Relaxed point defects in BaZn2Pd2 (I4/mmm)

Each is one defect in a periodic cell, named by the atoms that it adds and removes. Nearby atoms may have rearranged, and its site needn't be the most stable one. Unless it was free, the lattice is the bulk crystal's, which may come from another functional.

One Zn vacancy (Ba10Pd20Zn19), relaxed in r2SCAN:
49
Lattice="-8.8553 4.4277 0 -6.6415 -6.6415 -5.4049 -11.0692 -6.6415 5.4049" pbc="T T T"
Ba -6.642 -6.574 -5.32
Pd -13.307 -4.434 -4.009
Pd -8.949 -4.433 -4.001
Zn -11.088 -8.894 -2.715
Zn -17.745 -6.687 -2.705
Zn -8.857 -6.666 -2.712
Zn -13.296 -6.639 -2.693
Zn -15.519 -4.472 -2.71
Zn -11.109 -4.441 -2.692
Zn -13.281 -2.223 -2.7
Zn -8.845 -2.204 -2.708
Zn -11.043 0.026 -2.686
Pd -15.483 -11.069 -1.364
Pd -19.931 -6.656 -1.37
Pd -15.519 -6.687 -1.414
Pd -11.074 -6.669 -1.421
Pd -15.496 -2.312 -1.4
Pd -11.062 -2.209 -1.418
Pd -6.63 -2.12 -1.406
Pd -11.054 2.237 -1.376
Ba -8.791 -4.437 -0.098
Ba -13.351 -0.002 -0.088
Ba -22.132 -8.851 0.016
Ba -13.283 -8.86 0
Ba -17.703 -4.432 -0.003
Ba -13.292 -4.426 0
Ba -8.852 0 -0.007
Ba -4.434 0.01 0.007
Ba -17.706 -8.917 0.088
Pd -15.415 -11.065 1.423
Pd -19.906 -6.614 1.426
Pd -15.476 -6.626 1.401
Pd -11.063 -6.624 1.372
Pd -15.497 -2.215 1.413
Pd -11.076 -2.227 1.357
Pd -6.663 -2.214 1.4
Pd -11.092 2.175 1.406
Zn -15.473 -8.835 2.71
Zn -17.69 -6.598 2.701
Zn -13.257 -6.635 2.711
Zn -19.924 -4.382 2.718
Zn -15.484 -4.426 2.719
Zn -11.025 -4.419 2.689
Zn -8.889 -2.255 2.687
Zn -17.725 -2.175 2.696
Zn -13.265 -2.197 2.694
Zn -15.491 -0.001 2.704
Pd -17.71 -4.383 4
Pd -13.251 -4.412 3.995
